Relaxed point defects in La8Si5ON14 (P-1)

Each is one defect in a periodic cell, named by the atoms that it adds and removes. Nearby atoms may have rearranged, and its site needn't be the most stable one. Unless it was free, the lattice is the bulk crystal's, which may come from another functional.

One O vacancy (La32N56O3Si20, charge +2), loosely relaxed in r2SCAN:
111
Lattice="-11.497 0.0023 -0.0002 -5.5757 11.394 0.0148 -0.0016 -5.0963 -12.4745" pbc="T T T"
N -11.492 -5.081 -12.464
N -5.737 -5.076 -12.458
Si -6.985 2.654 -12.054
Si -12.716 2.633 -12.044
La -9.638 4.428 -11.961
N -5.799 -1.47 -11.94
N -11.562 -1.435 -11.931
N -2.985 -1.157 -11.911
La -15.387 4.419 -11.941
N -8.772 -1.151 -11.775
La -9.974 1.185 -11.424
N -12.955 4.233 -11.435
N -7.223 4.246 -11.417
La -4.277 1.13 -11.282
Si -12.307 5.768 -11.13
Si -6.557 5.78 -11.122
N -12.618 1.481 -10.759
N -6.923 1.486 -10.786
N -13.546 6.917 -10.833
N -7.799 6.931 -10.824
La -10.108 -3.347 -10.592
La -4.373 -3.401 -10.532
La -13.063 -0.788 -10.024
La -7.103 -0.805 -10.013
N -11.16 5.678 -9.802
N -5.406 5.704 -9.8
N -9.761 3.132 -9.584
N -3.988 3.177 -9.612
O -4.337 -0.12 -9.158
La -13.119 3.139 -9.004
La -7.393 3.144 -8.997
Si -10.268 4.605 -8.79
Si -4.522 4.623 -8.791
N -11.49 -2.285 -8.709
N -5.703 -2.463 -8.559
N -8.658 -2.283 -8.359
La -12.851 7.02 -8.368
La -7.09 7.028 -8.349
N -2.928 -2.359 -8.231
Si -4.383 -1.456 -8.121
Si -10.149 -1.688 -7.944
N -8.984 5.429 -7.859
N -14.747 5.428 -7.829
N -12.911 0.994 -7.458
N -7.217 0.996 -7.474
La -4.65 1.52 -7.318
N -11.132 4.095 -7.328
N -5.394 4.066 -7.345
La -10.412 1.579 -7.171
N -4.625 -0.876 -6.515
N -10.348 -0.839 -6.529
Si -9.596 4.525 -6.475
Si -3.862 4.466 -6.488
La -7.157 -1.308 -6.423
La -1.5 -1.304 -6.415
N -2.802 3.125 -6.225
N -8.554 3.154 -6.208
La -9.909 7.645 -6.058
Si -13.232 1.794 -5.979
Si -7.478 1.8 -5.981
N -12.533 7.212 -5.964
N -6.651 7.189 -5.969
La -15.572 7.495 -5.857
La -12.439 4.78 -5.174
La -6.709 4.773 -5.159
N -11.673 2.212 -5.129
N -5.947 2.205 -5.119
N -9.884 5.34 -5
N -4.135 5.267 -4.991
N -2.307 0.848 -4.614
N -8.091 0.852 -4.629
Si -6.935 7.753 -4.361
Si -12.677 7.746 -4.33
N -8.379 8.676 -4.25
La -9.961 -0.759 -4.054
La -4.237 -0.726 -4.105
N -14.131 8.631 -4.108
N -11.346 8.742 -3.919
N -5.597 8.719 -3.876
Si -12.54 1.671 -3.668
Si -6.82 1.663 -3.669
La -3.945 3.134 -3.473
La -9.695 3.167 -3.441
O -12.665 6.385 -3.332
O -7.037 6.406 -3.339
N -13.061 3.127 -2.869
N -7.345 3.116 -2.857
N -11.651 0.609 -2.649
N -5.945 0.59 -2.644
La -9.869 7.084 -2.54
La -4.137 7.103 -2.42
La -12.704 9.657 -1.93
La -6.959 9.671 -1.943
N -10.11 4.833 -1.651
N -4.454 4.808 -1.701
N -9.274 -0.619 -1.624
N -3.545 -0.641 -1.635
Si -10.509 0.536 -1.322
Si -4.773 0.524 -1.34
La -12.8 5.184 -1.214
La -7.069 5.186 -1.226
N -4.105 2.057 -1.067
N -9.846 2.072 -1.019
N -8.383 7.474 -0.574
N -11.29 7.725 -0.558
N -5.559 7.754 -0.551
La -7.416 1.894 -0.509
La -1.68 1.904 -0.51
N -14.118 7.438 -0.546
Si -4.366 3.644 -0.431
Si -10.107 3.663 -0.384

One O vacancy (La32N56O3Si20, charge +1, atomic moments summing to 0.4 μB), relaxed in r2SCAN:
111
Lattice="-11.497 0.0023 -0.0002 -5.5757 11.394 0.0148 -0.0016 -5.0963 -12.4745" pbc="T T T"
N -5.738 -5.076 -12.459
Si -12.724 2.638 -12.05
Si -6.983 2.648 -12.054
La -15.396 4.405 -11.954
La -9.649 4.411 -11.962
N -5.782 -1.465 -11.927
N -11.535 -1.435 -11.902
N -2.968 -1.165 -11.897
N -8.735 -1.159 -11.821
La -9.987 1.15 -11.364
N -12.96 4.237 -11.436
N -7.229 4.239 -11.417
La -4.267 1.12 -11.281
Si -12.306 5.77 -11.129
Si -6.56 5.773 -11.126
N -12.645 1.482 -10.769
N -6.911 1.483 -10.782
N -13.543 6.923 -10.83
N -7.794 6.93 -10.83
La -10.111 -3.359 -10.543
La -4.368 -3.388 -10.533
La -13.01 -0.793 -9.993
La -7.138 -0.8 -9.991
N -11.156 5.679 -9.807
N -5.407 5.696 -9.808
N -9.757 3.141 -9.593
N -3.992 3.173 -9.613
O -4.336 -0.108 -9.145
La -13.127 3.141 -9.003
La -7.391 3.138 -8.997
Si -10.271 4.606 -8.791
Si -4.522 4.62 -8.796
N -5.704 -2.451 -8.574
N -11.479 -2.376 -8.625
La -12.843 7.027 -8.362
La -7.098 7.031 -8.357
N -8.671 -2.324 -8.303
N -2.931 -2.356 -8.246
Si -10.136 -1.501 -8.067
Si -4.384 -1.452 -8.119
N -8.991 5.423 -7.855
N -14.747 5.432 -7.845
N -12.922 0.996 -7.459
N -7.203 0.996 -7.464
La -4.643 1.52 -7.303
N -11.137 4.085 -7.334
N -5.391 4.075 -7.345
La -10.397 1.542 -7.222
N -10.356 -0.87 -6.501
N -4.627 -0.888 -6.508
Si -9.601 4.509 -6.477
Si -3.857 4.49 -6.486
La -7.18 -1.318 -6.422
La -1.463 -1.32 -6.424
N -2.795 3.141 -6.226
N -8.546 3.151 -6.213
Si -13.227 1.799 -5.977
Si -7.474 1.801 -5.974
N -12.492 7.208 -5.962
N -6.682 7.196 -5.965
La -15.612 7.59 -5.978
La -9.899 7.636 -6.045
La -12.441 4.784 -5.173
La -6.693 4.779 -5.169
N -11.677 2.211 -5.122
N -5.94 2.211 -5.113
N -9.89 5.323 -4.999
N -4.139 5.302 -5.003
N -8.085 0.862 -4.615
N -2.322 0.862 -4.61
Si -6.942 7.749 -4.351
Si -12.688 7.746 -4.336
N -14.143 8.638 -4.155
N -8.391 8.66 -4.223
La -9.97 -0.746 -4.078
La -4.237 -0.736 -4.1
N -11.359 8.737 -3.896
N -5.612 8.729 -3.878
Si -12.545 1.674 -3.665
Si -6.812 1.671 -3.662
La -9.691 3.163 -3.45
La -3.937 3.152 -3.475
O -12.703 6.388 -3.33
O -7.015 6.398 -3.335
N -13.064 3.13 -2.861
N -7.338 3.121 -2.849
N -11.663 0.604 -2.646
N -5.937 0.594 -2.642
La -9.876 7.086 -2.519
La -4.137 7.089 -2.47
La -12.708 9.66 -1.938
La -6.962 9.667 -1.939
N -10.134 4.825 -1.656
N -4.43 4.809 -1.693
N -9.277 -0.624 -1.626
N -3.545 -0.645 -1.631
Si -10.514 0.529 -1.325
Si -4.768 0.523 -1.336
La -12.81 5.189 -1.203
La -7.063 5.182 -1.213
N -4.096 2.056 -1.065
N -9.856 2.066 -1.027
N -14.118 7.452 -0.568
N -8.384 7.455 -0.565
N -5.561 7.748 -0.559
La -7.422 1.899 -0.5
La -1.67 1.905 -0.502
N -11.291 7.719 -0.548
Si -4.352 3.643 -0.423
Si -10.099 3.655 -0.388
N -5.577 11.392 0.016

One N vacancy (La32N55O4Si20, charge +3), loosely relaxed in r2SCAN:
111
Lattice="-11.497 0.0023 -0.0002 -5.5757 11.394 0.0148 -0.0016 -5.0963 -12.4745" pbc="T T T"
N -11.468 -5.044 -12.43
N -5.644 -4.94 -12.381
Si -7.042 2.638 -12.085
La -15.466 4.426 -11.977
N -11.562 -1.548 -11.89
N -5.78 -1.412 -11.907
N -8.731 -1.193 -11.856
N -2.981 -1.152 -11.87
Si -12.972 2.616 -11.922
N -12.761 4.259 -11.788
La -9.446 4.654 -11.811
N -7.082 4.21 -11.396
La -9.841 1.101 -11.197
La -4.414 1.054 -11.248
Si -12.252 5.778 -11.164
Si -6.526 5.774 -11.105
N -12.37 1.512 -10.863
N -13.579 6.807 -10.854
N -7.883 6.799 -10.859
N -6.995 1.453 -10.822
La -10.118 -3.372 -10.525
La -4.38 -3.297 -10.529
La -12.905 -0.796 -9.998
La -7.223 -0.815 -9.927
N -11.187 5.621 -9.8
N -5.387 5.729 -9.784
N -3.914 3.214 -9.693
N -9.649 3.216 -9.575
O -10.011 -0.089 -9.125
O -4.449 -0.063 -9.109
La -7.335 3.13 -8.967
La -13.116 3.191 -8.834
Si -10.255 4.624 -8.753
Si -4.482 4.625 -8.816
N -5.723 -2.458 -8.577
N -11.483 -2.398 -8.611
La -12.85 7.02 -8.363
La -7.119 7.057 -8.373
N -8.695 -2.385 -8.272
N -2.945 -2.306 -8.314
Si -10.131 -1.453 -8.131
Si -4.416 -1.436 -8.122
N -14.695 5.392 -7.855
N -9.048 5.504 -7.778
N -12.902 1.034 -7.492
N -7.21 0.994 -7.424
N -5.351 4.047 -7.374
La -10.329 1.513 -7.268
N -11.133 4.066 -7.311
La -4.64 1.487 -7.207
La -1.454 -1.316 -6.461
N -10.347 -0.917 -6.509
N -4.642 -0.944 -6.482
Si -3.84 4.485 -6.491
La -7.251 -1.341 -6.416
Si -9.612 4.517 -6.431
N -14.249 3.148 -6.263
N -8.526 3.179 -6.201
La -15.629 7.629 -6.05
La -9.937 7.648 -6.137
Si -13.192 1.795 -5.98
N -6.663 7.185 -5.997
Si -7.482 1.807 -5.943
N -12.442 7.253 -5.923
La -6.678 4.784 -5.197
N -11.671 2.194 -5.095
N -5.939 2.203 -5.089
La -12.465 4.788 -5.141
N -4.135 5.299 -5.014
N -9.896 5.32 -4.937
N -8.116 0.906 -4.565
N -2.34 0.851 -4.643
Si -6.933 7.748 -4.397
Si -12.671 7.747 -4.276
N -8.374 8.668 -4.272
N -14.089 8.723 -4.156
La -4.234 -0.774 -4.082
La -10.031 -0.726 -4.117
N -5.599 8.697 -3.898
Si -12.576 1.66 -3.665
N -11.311 8.625 -3.684
Si -6.816 1.689 -3.631
La -9.694 3.121 -3.463
La -3.965 3.149 -3.472
O -7.096 6.408 -3.357
O -12.831 6.357 -3.32
N -13.094 3.115 -2.857
N -7.319 3.145 -2.82
La -9.698 6.951 -2.749
N -11.724 0.586 -2.626
N -5.955 0.589 -2.616
La -4.131 7.062 -2.56
La -6.968 9.65 -1.985
La -12.814 9.795 -1.997
N -4.439 4.831 -1.693
N -9.343 -0.638 -1.634
N -3.497 -0.564 -1.611
N -10.251 4.894 -1.589
Si -10.542 0.555 -1.336
Si -4.758 0.569 -1.329
La -12.866 5.065 -1.23
La -7.032 5.158 -1.209
N -9.856 2.09 -1.104
N -4.109 2.114 -1.106
N -14.071 7.389 -0.647
N -5.624 7.667 -0.612
La -1.723 1.839 -0.518
La -7.441 1.928 -0.468
N -8.539 7.585 -0.531
Si -10.135 3.65 -0.384
Si -4.355 3.669 -0.424

One N vacancy (La32N55O4Si20, charge -3), loosely relaxed in r2SCAN:
111
Lattice="-11.497 0.0023 -0.0002 -5.5757 11.394 0.0148 -0.0016 -5.0963 -12.4745" pbc="T T T"
N -11.496 -5.084 -12.462
Si -12.763 2.637 -12.053
Si -6.983 2.649 -11.995
La -15.432 4.381 -11.961
N -11.529 -1.522 -11.889
N -5.789 -1.378 -11.938
N -8.713 -1.191 -11.855
N -2.969 -1.199 -11.915
La -9.662 4.421 -11.939
N -13.025 4.21 -11.362
N -7.221 4.257 -11.381
La -4.283 1.084 -11.275
La -10.057 1.115 -11.219
Si -12.329 5.753 -11.178
Si -6.571 5.805 -11.104
N -12.73 1.394 -10.862
N -2.197 -4.41 -10.838
N -13.536 6.927 -10.834
N -6.947 1.488 -10.726
La -10.133 -3.381 -10.463
La -4.35 -3.373 -10.506
La -12.972 -0.861 -10.001
La -7.223 -0.798 -9.963
N -11.035 5.755 -10.012
N -5.447 5.745 -9.772
N -9.922 3.04 -9.598
N -4.143 3.174 -9.635
O -10.053 -0.079 -9.099
O -4.311 -0.107 -9.121
La -13.259 3.018 -8.984
La -7.467 3.165 -8.945
Si -10.436 4.568 -8.869
Si -4.581 4.628 -8.792
N -11.467 -2.413 -8.555
N -5.736 -2.422 -8.64
La -12.756 6.912 -8.376
N -2.942 -2.386 -8.293
N -8.688 -2.373 -8.243
N -8.998 5.234 -8.176
La -7.18 6.932 -8.238
Si -4.392 -1.485 -8.12
Si -10.126 -1.431 -8.098
N -14.791 5.451 -7.888
N -11.713 4.31 -7.75
N -12.924 0.956 -7.432
N -7.207 1.023 -7.437
La -4.693 1.504 -7.294
La -10.396 1.624 -7.279
N -5.411 4.1 -7.32
La -1.389 -1.361 -6.451
N -10.352 -0.858 -6.489
N -4.635 -0.929 -6.507
Si -3.837 4.512 -6.503
La -7.184 -1.373 -6.44
Si -9.163 4.874 -6.404
N -2.827 3.115 -6.257
N -8.496 3.214 -6.149
La -15.592 7.633 -6.074
Si -13.24 1.788 -5.975
Si -7.464 1.842 -5.953
N -12.386 7.243 -5.973
N -6.563 7.424 -5.921
La -9.816 7.606 -5.888
La -12.286 4.796 -5.416
N -11.689 2.236 -5.135
N -5.888 2.176 -5.101
La -6.605 4.765 -5.07
N -4.049 5.341 -5.028
N -8.078 0.911 -4.594
N -2.332 0.893 -4.585
Si -12.66 7.726 -4.337
Si -6.839 7.806 -4.269
N -14.091 8.676 -4.231
La -4.193 -0.777 -4.104
La -9.945 -0.724 -4.095
N -8.305 8.658 -4.017
N -11.33 8.699 -3.826
Si -12.542 1.693 -3.659
Si -6.774 1.664 -3.661
N -5.539 8.799 -3.746
La -9.663 3.12 -3.476
La -3.894 3.179 -3.519
O -12.798 6.362 -3.37
O -6.767 6.429 -3.288
N -13.073 3.105 -2.814
N -7.308 3.098 -2.822
N -5.897 0.55 -2.707
N -11.657 0.614 -2.65
La -4.113 7.085 -2.519
La -9.868 7.138 -2.394
La -12.704 9.658 -1.929
La -6.942 9.662 -1.901
N -4.396 4.802 -1.714
N -9.281 -0.628 -1.61
N -3.515 -0.617 -1.604
N -10.18 4.825 -1.63
Si -4.794 0.498 -1.364
Si -10.508 0.533 -1.326
La -12.784 5.178 -1.247
La -7.071 5.204 -1.184
N -9.832 2.066 -1.064
N -4.176 2.039 -1.037
N -14.13 7.489 -0.613
La -7.424 1.909 -0.493
La -1.705 1.881 -0.514
N -8.363 7.472 -0.524
N -5.55 7.71 -0.487
N -11.315 7.783 -0.514
Si -10.1 3.637 -0.384
Si -4.362 3.645 -0.437
N -11.44 11.293 -0.124

One N vacancy (La32N55O4Si20, charge +1), relaxed in r2SCAN:
111
Lattice="-11.497 0.0023 -0.0002 -5.5757 11.394 0.0148 -0.0016 -5.0963 -12.4745" pbc="T T T"
N -17.064 6.296 -12.457
N -5.716 -5.045 -12.445
Si -12.665 2.615 -12.099
Si -7.03 2.64 -12.062
La -15.364 4.399 -11.967
N -11.535 -1.48 -11.901
N -5.781 -1.433 -11.915
N -8.718 -1.172 -11.869
N -2.966 -1.164 -11.881
La -9.587 4.486 -11.899
N -12.888 4.231 -11.498
N -7.203 4.229 -11.407
La -4.288 1.105 -11.271
La -9.976 1.086 -11.223
Si -12.286 5.777 -11.134
Si -6.545 5.764 -11.126
N -12.578 1.486 -10.789
N -6.967 1.473 -10.793
N -13.558 6.889 -10.839
N -7.819 6.885 -10.843
La -10.117 -3.369 -10.524
La -4.37 -3.349 -10.524
La -12.935 -0.794 -9.982
La -7.195 -0.796 -9.955
N -11.153 5.696 -9.799
N -5.4 5.699 -9.806
N -9.728 3.197 -9.597
N -3.961 3.19 -9.636
O -10.067 -0.084 -9.12
O -4.37 -0.08 -9.132
La -13.099 3.135 -9.025
La -7.377 3.138 -8.986
Si -10.265 4.636 -8.772
Si -4.508 4.623 -8.799
N -11.467 -2.42 -8.59
N -5.715 -2.441 -8.578
La -12.856 7.035 -8.362
La -7.094 7.044 -8.365
N -8.685 -2.352 -8.273
N -2.942 -2.341 -8.282
Si -10.134 -1.447 -8.119
Si -4.396 -1.437 -8.125
N -14.746 5.439 -7.839
N -9.007 5.461 -7.815
N -12.928 1.004 -7.465
N -7.195 1 -7.447
N -5.382 4.062 -7.355
La -10.378 1.526 -7.272
La -4.632 1.515 -7.27
N -11.137 4.094 -7.326
N -10.361 -0.904 -6.499
N -4.629 -0.912 -6.498
Si -9.606 4.513 -6.455
Si -3.858 4.496 -6.483
La -7.213 -1.327 -6.429
La -1.451 -1.324 -6.443
N -8.539 3.163 -6.209
N -2.792 3.151 -6.217
La -9.908 7.645 -6.102
Si -13.218 1.806 -5.98
Si -7.476 1.805 -5.962
N -6.68 7.189 -5.968
La -15.634 7.625 -6.026
N -12.453 7.236 -5.946
La -12.452 4.789 -5.172
La -6.691 4.785 -5.167
N -11.684 2.217 -5.11
N -5.939 2.215 -5.103
N -9.888 5.325 -4.968
N -4.15 5.306 -5.002
N -8.092 0.878 -4.594
N -2.333 0.862 -4.621
Si -6.947 7.747 -4.36
Si -12.674 7.751 -4.31
N -14.116 8.677 -4.16
N -8.398 8.653 -4.242
La -4.232 -0.752 -4.099
La -10.003 -0.737 -4.107
N -5.618 8.715 -3.871
N -11.335 8.695 -3.793
Si -12.563 1.674 -3.666
Si -6.811 1.681 -3.651
La -9.697 3.143 -3.459
La -3.949 3.155 -3.472
O -12.736 6.375 -3.327
O -7.085 6.403 -3.332
N -13.085 3.123 -2.85
N -7.332 3.13 -2.835
N -11.687 0.599 -2.645
N -5.935 0.594 -2.639
La -9.786 7.011 -2.642
La -4.121 7.093 -2.494
La -12.759 9.731 -1.969
La -6.954 9.661 -1.941
N -4.419 4.823 -1.684
N -9.296 -0.628 -1.639
N -3.524 -0.615 -1.617
N -10.185 4.847 -1.648
Si -10.525 0.533 -1.336
Si -4.764 0.539 -1.332
La -12.842 5.135 -1.219
La -7.058 5.179 -1.187
N -9.856 2.069 -1.064
N -4.107 2.077 -1.069
N -14.088 7.448 -0.602
N -8.477 7.516 -0.557
N -5.602 7.709 -0.569
La -7.428 1.912 -0.487
La -1.692 1.879 -0.503
Si -10.109 3.65 -0.399
Si -4.351 3.656 -0.415

One N vacancy (La32N55O4Si20, charge -1), loosely relaxed in r2SCAN:
111
Lattice="-11.497 0.0023 -0.0002 -5.5757 11.394 0.0148 -0.0016 -5.0963 -12.4745" pbc="T T T"
Si -12.765 2.647 -12.067
N -11.465 -1.53 -11.962
Si -7.042 2.629 -11.996
La -9.761 4.326 -11.951
La -15.415 4.533 -11.982
N -5.741 -1.416 -11.906
N -2.921 -1.209 -11.873
N -8.674 -1.11 -11.898
N -12.954 4.244 -11.407
La -10.027 1.074 -11.275
La -4.253 1.17 -11.265
N -7.433 4.129 -11.226
Si -6.658 5.666 -11.237
Si -12.309 5.791 -11.13
N -7.926 -4.413 -10.86
N -6.909 1.441 -10.759
N -12.715 1.462 -10.806
N -7.781 6.934 -10.795
La -10.08 -3.318 -10.578
La -4.34 -3.377 -10.507
La -12.943 -0.826 -10.004
La -7.169 -0.799 -9.962
N -5.341 5.693 -9.973
N -11.158 5.695 -9.806
N -9.86 3.109 -9.56
N -3.989 3.153 -9.635
O -10.094 -0.11 -9.129
O -4.332 -0.099 -9.138
La -13.135 3.131 -9.004
La -7.457 3.12 -8.962
Si -4.524 4.619 -8.866
Si -10.303 4.605 -8.787
N -11.45 -2.449 -8.574
N -5.692 -2.449 -8.557
La -12.852 7.047 -8.358
La -7.033 6.987 -8.414
N -2.913 -2.36 -8.294
N -8.665 -2.342 -8.218
Si -10.128 -1.456 -8.106
Si -4.363 -1.451 -8.125
N -14.734 5.405 -7.909
N -8.991 5.4 -7.879
N -12.928 0.991 -7.421
N -7.207 0.966 -7.448
N -5.408 4.113 -7.403
La -10.408 1.507 -7.281
La -4.643 1.513 -7.308
N -11.157 4.108 -7.311
La -1.442 -1.358 -6.453
N -10.371 -0.9 -6.489
N -4.583 -0.889 -6.51
Si -9.598 4.506 -6.489
Si -3.852 4.503 -6.528
La -7.191 -1.329 -6.405
N -8.537 3.149 -6.232
N -2.788 3.148 -6.232
La -9.878 7.63 -6.059
Si -7.476 1.793 -5.976
N -12.489 7.187 -5.953
N -6.705 7.199 -5.975
La -15.634 7.654 -6.009
Si -13.22 1.796 -5.936
N -5.918 2.19 -5.154
La -12.431 4.786 -5.156
La -6.667 4.792 -5.184
N -11.665 2.186 -5.06
N -9.868 5.334 -5.016
N -4.145 5.306 -5.042
N -8.083 0.898 -4.586
N -2.338 0.893 -4.555
Si -6.946 7.755 -4.357
Si -12.709 7.75 -4.339
N -8.41 8.64 -4.242
N -14.159 8.659 -4.174
La -4.22 -0.747 -4.108
La -10.04 -0.691 -4.045
N -11.381 8.746 -3.905
N -5.625 8.748 -3.892
Si -6.77 1.692 -3.678
Si -12.55 1.681 -3.597
La -9.615 3.18 -3.501
La -3.939 3.166 -3.46
O -12.741 6.397 -3.324
O -6.979 6.408 -3.336
N -7.212 3.188 -2.903
N -13.085 3.147 -2.829
N -5.915 0.602 -2.658
N -11.732 0.607 -2.491
La -9.902 7.089 -2.499
La -4.132 7.133 -2.463
La -12.742 9.678 -1.957
La -6.987 9.615 -1.885
N -9.295 -0.635 -1.668
N -4.358 4.838 -1.658
N -10.166 4.855 -1.704
N -9.146 10.711 -1.603
Si -4.764 0.506 -1.334
Si -10.417 0.634 -1.225
N -9.639 2.17 -1.236
La -12.816 5.13 -1.192
La -7.052 5.225 -1.193
N -4.122 2.054 -1.056
N -8.4 7.409 -0.564
N -14.154 7.507 -0.591
N -11.334 7.719 -0.561
La -1.658 1.765 -0.484
La -7.313 1.971 -0.509
Si -10.032 3.668 -0.465
N -5.609 7.825 -0.499
Si -4.309 3.652 -0.398
N -11.325 11.392 0.011

One N vacancy (La32N55O4Si20, charge +2, atomic moments summing to 0.4 μB), relaxed in r2SCAN:
111
Lattice="-11.497 0.0023 -0.0002 -5.5757 11.394 0.0148 -0.0016 -5.0963 -12.4745" pbc="T T T"
N -11.479 -5.078 -12.454
N -5.692 -5.019 -12.43
Si -7.028 2.635 -12.072
Si -12.81 2.609 -12.016
La -15.422 4.4 -11.961
N -11.547 -1.507 -11.902
N -5.781 -1.422 -11.911
N -8.723 -1.171 -11.868
N -2.974 -1.166 -11.877
La -9.505 4.571 -11.857
N -12.868 4.247 -11.601
N -7.138 4.216 -11.398
La -4.346 1.072 -11.26
La -9.92 1.101 -11.211
Si -12.273 5.781 -11.145
Si -6.534 5.768 -11.115
N -7.857 6.835 -10.855
N -12.506 1.503 -10.787
N -6.974 1.461 -10.806
N -13.558 6.868 -10.841
La -10.113 -3.367 -10.524
La -4.381 -3.328 -10.522
La -12.925 -0.802 -9.992
La -7.211 -0.806 -9.945
N -11.163 5.667 -9.804
N -5.391 5.721 -9.796
N -9.692 3.207 -9.593
N -3.952 3.2 -9.648
O -10.044 -0.084 -9.126
O -4.401 -0.072 -9.123
La -7.357 3.13 -8.976
La -13.116 3.158 -8.937
Si -10.26 4.631 -8.766
Si -4.501 4.629 -8.801
N -11.474 -2.41 -8.603
N -5.717 -2.446 -8.575
La -12.85 7.033 -8.363
La -7.104 7.048 -8.365
N -8.69 -2.364 -8.272
N -2.942 -2.326 -8.299
Si -10.133 -1.448 -8.127
Si -4.403 -1.435 -8.125
N -14.725 5.423 -7.843
N -9.022 5.478 -7.802
N -12.921 1.021 -7.478
N -7.201 0.999 -7.44
N -5.373 4.066 -7.358
La -10.361 1.521 -7.269
N -11.136 4.083 -7.323
La -4.639 1.507 -7.241
La -1.449 -1.318 -6.451
N -10.357 -0.908 -6.506
N -4.631 -0.923 -6.493
Si -3.851 4.495 -6.483
La -7.228 -1.329 -6.425
Si -9.609 4.516 -6.446
N -14.275 3.153 -6.237
N -8.536 3.169 -6.206
La -9.919 7.647 -6.117
Si -13.209 1.804 -5.979
Si -7.479 1.806 -5.956
N -6.673 7.19 -5.981
La -15.633 7.63 -6.04
N -12.45 7.245 -5.937
La -12.456 4.79 -5.165
La -6.687 4.786 -5.185
N -11.679 2.211 -5.104
N -5.941 2.213 -5.098
N -9.891 5.325 -4.957
N -4.14 5.308 -5.002
N -8.102 0.889 -4.586
N -2.333 0.858 -4.63
Si -6.942 7.749 -4.377
Si -12.672 7.752 -4.296
N -8.387 8.662 -4.258
N -14.106 8.693 -4.152
La -4.232 -0.759 -4.092
La -10.01 -0.735 -4.115
N -5.609 8.706 -3.879
N -11.323 8.671 -3.754
Si -12.565 1.667 -3.666
Si -6.814 1.682 -3.645
La -9.695 3.133 -3.462
La -3.957 3.15 -3.475
O -12.768 6.368 -3.324
O -7.094 6.407 -3.344
N -13.086 3.117 -2.85
N -7.327 3.134 -2.829
La -9.747 6.991 -2.695
N -11.695 0.593 -2.638
N -5.945 0.588 -2.633
La -4.129 7.067 -2.528
La -6.959 9.654 -1.961
La -12.776 9.757 -1.967
N -4.426 4.821 -1.69
N -9.309 -0.635 -1.631
N -3.504 -0.588 -1.615
N -10.212 4.861 -1.633
Si -10.527 0.541 -1.334
Si -4.763 0.547 -1.335
La -12.849 5.092 -1.232
La -7.047 5.171 -1.2
N -9.85 2.076 -1.077
N -4.114 2.089 -1.083
N -14.082 7.422 -0.622
N -5.602 7.687 -0.586
La -7.429 1.917 -0.482
La -1.71 1.854 -0.512
N -8.497 7.545 -0.543
Si -10.118 3.651 -0.396
Si -4.354 3.658 -0.42

One N vacancy (La32N55O4Si20, charge -2, atomic moments summing to 0.5 μB), relaxed in r2SCAN:
111
Lattice="-11.497 0.0023 -0.0002 -5.5757 11.394 0.0148 -0.0016 -5.0963 -12.4745" pbc="T T T"
Si -12.749 2.647 -12.052
Si -6.989 2.654 -11.995
La -15.42 4.385 -11.961
N -11.52 -1.484 -11.923
N -5.782 -1.376 -11.928
N -8.707 -1.171 -11.877
N -2.959 -1.183 -11.917
La -9.664 4.432 -11.924
N -13.007 4.219 -11.36
N -7.227 4.259 -11.376
La -4.288 1.092 -11.27
La -10.045 1.122 -11.212
Si -12.318 5.765 -11.167
Si -6.565 5.803 -11.111
N -12.699 1.409 -10.857
N -2.194 -4.415 -10.838
N -13.531 6.937 -10.836
N -6.962 1.499 -10.719
La -10.122 -3.37 -10.477
La -4.345 -3.364 -10.505
La -12.956 -0.843 -10.003
La -7.216 -0.79 -9.956
N -11.026 5.772 -9.992
N -5.432 5.743 -9.785
N -4.127 3.17 -9.633
N -9.889 3.097 -9.544
O -10.058 -0.077 -9.103
O -4.323 -0.106 -9.125
La -13.244 3.04 -8.986
La -7.47 3.158 -8.935
Si -10.44 4.612 -8.812
Si -4.575 4.625 -8.799
N -11.464 -2.416 -8.571
N -5.735 -2.421 -8.613
La -12.765 6.917 -8.373
N -2.938 -2.38 -8.31
La -7.153 6.965 -8.27
N -8.687 -2.37 -8.25
Si -4.386 -1.48 -8.122
Si -10.127 -1.433 -8.102
N -9.053 5.321 -8.036
N -14.793 5.448 -7.881
N -11.729 4.354 -7.706
N -12.927 0.951 -7.443
N -7.196 0.999 -7.439
La -4.689 1.499 -7.299
La -10.4 1.614 -7.269
N -5.414 4.092 -7.327
La -1.408 -1.36 -6.45
N -10.358 -0.864 -6.492
N -4.602 -0.936 -6.503
Si -3.846 4.5 -6.51
La -7.174 -1.39 -6.443
N -2.834 3.103 -6.265
Si -9.177 4.804 -6.321
N -8.478 3.178 -6.153
La -15.601 7.623 -6.078
Si -13.243 1.777 -5.983
N -12.38 7.227 -5.97
Si -7.454 1.805 -5.949
N -6.575 7.39 -5.937
La -9.828 7.591 -5.923
La -12.391 4.775 -5.406
N -5.882 2.145 -5.099
N -11.697 2.24 -5.143
La -6.571 4.734 -5.066
N -4.038 5.327 -5.03
N -8.08 0.89 -4.583
N -2.326 0.877 -4.594
Si -12.656 7.722 -4.338
Si -6.868 7.788 -4.291
N -14.105 8.642 -4.226
La -9.951 -0.753 -4.103
La -4.207 -0.759 -4.106
N -8.335 8.654 -4.081
N -11.342 8.723 -3.843
Si -12.542 1.686 -3.669
Si -6.779 1.657 -3.656
N -5.566 8.77 -3.749
La -9.674 3.124 -3.479
La -3.905 3.157 -3.499
O -12.743 6.357 -3.364
O -6.862 6.407 -3.31
N -13.081 3.098 -2.825
N -7.312 3.104 -2.84
N -11.64 0.615 -2.668
N -5.898 0.562 -2.688
La -4.112 7.082 -2.51
La -9.879 7.158 -2.404
La -12.697 9.669 -1.931
La -6.948 9.664 -1.903
N -10.15 4.81 -1.696
N -4.396 4.801 -1.717
N -9.28 -0.636 -1.616
N -3.517 -0.622 -1.605
Si -4.786 0.502 -1.352
Si -10.504 0.53 -1.334
La -12.802 5.183 -1.235
La -7.07 5.209 -1.177
N -9.827 2.067 -1.08
N -4.165 2.043 -1.028
N -14.121 7.49 -0.606
La -7.41 1.914 -0.498
La -1.697 1.888 -0.512
N -8.37 7.475 -0.528
N -5.557 7.712 -0.492
N -11.304 7.788 -0.522
Si -10.088 3.649 -0.413
Si -4.357 3.652 -0.43
N -11.427 11.304 -0.11
N -11.498 0.008 -0.002
